Relaxed point defects in Cu3POSe3 (Cm)

Each is one defect in a periodic cell, named by the atoms that it adds and removes. Nearby atoms may have rearranged, and its site needn't be the most stable one. Unless it was free, the lattice is the bulk crystal's, which may come from another functional.

One Cu vacancy (Cu23O8P8Se24), relaxed in r2SCAN:
63
Lattice="-8.2146 -7.4543 -0.0213 8.2146 -7.4543 0.0213 0.1812 7.4543 9.866" pbc="T T T"
P 0.579 -11.099 0.496
P -3.541 -7.532 0.465
P 4.661 -7.51 0.54
P 0.572 -3.736 0.509
O -4.77 -7.602 1.34
O -0.641 -10.992 1.367
O 3.401 -7.491 1.407
O -0.663 -3.739 1.41
Se -1.578 -7.462 1.629
Se 2.556 -11.109 1.66
Se 6.543 -7.398 1.737
Se 2.535 -3.77 1.681
Cu -1.097 -9.543 2.768
Cu -1.152 -5.358 2.759
Cu -1.118 -2.033 2.77
Cu 3.019 -1.64 2.772
Cu 2.997 -9.037 2.861
Cu 3.008 -5.837 2.894
Cu -5.429 -5.48 3.181
Se 0.595 1.652 3.868
Se 0.861 -5.749 3.985
Se -3.233 -5.465 3.977
Se 5.078 -5.491 3.999
Se 5.03 -1.992 4.012
Se -3.179 -1.942 4.044
Se 0.923 -1.788 3.988
Se 0.897 -9.257 4.051
Cu -4.15 -7.463 4.735
Cu 4.046 -7.403 4.808
Cu 0.005 -3.751 4.803
Cu 8.266 -3.791 4.911
P 4.743 -3.779 5.419
P -3.437 -3.718 5.446
P 0.639 0.003 5.388
P 0.636 -7.487 5.46
O 3.515 -3.741 6.34
O -0.573 -0.039 6.326
O -0.593 -7.477 6.369
O -4.668 -3.731 6.353
Se 2.591 -7.452 6.626
Se -1.467 -3.774 6.597
Se 6.697 -3.746 6.629
Se 2.6 0.026 6.558
Cu 3.122 -2.093 7.649
Cu -0.98 -1.652 7.703
Cu -1.028 1.591 7.701
Cu 3.083 2.091 7.733
Cu -1.012 -5.85 7.795
Cu 3.055 -5.347 7.754
Cu -5.132 -2.083 7.759
Cu 7.195 -1.655 7.797
Se 1.064 -1.95 8.875
Se -3.064 -1.818 8.894
Se 5.09 -1.791 8.93
Se -3.119 1.695 8.897
Se 5.084 1.696 8.944
Se 0.993 1.983 8.91
Se 1 -5.48 9.003
Se 1.005 5.513 8.987
Cu 4.218 -3.785 9.75
Cu 0.07 -0.007 9.69
Cu 8.227 0.008 9.828
Cu 4.201 3.686 9.761
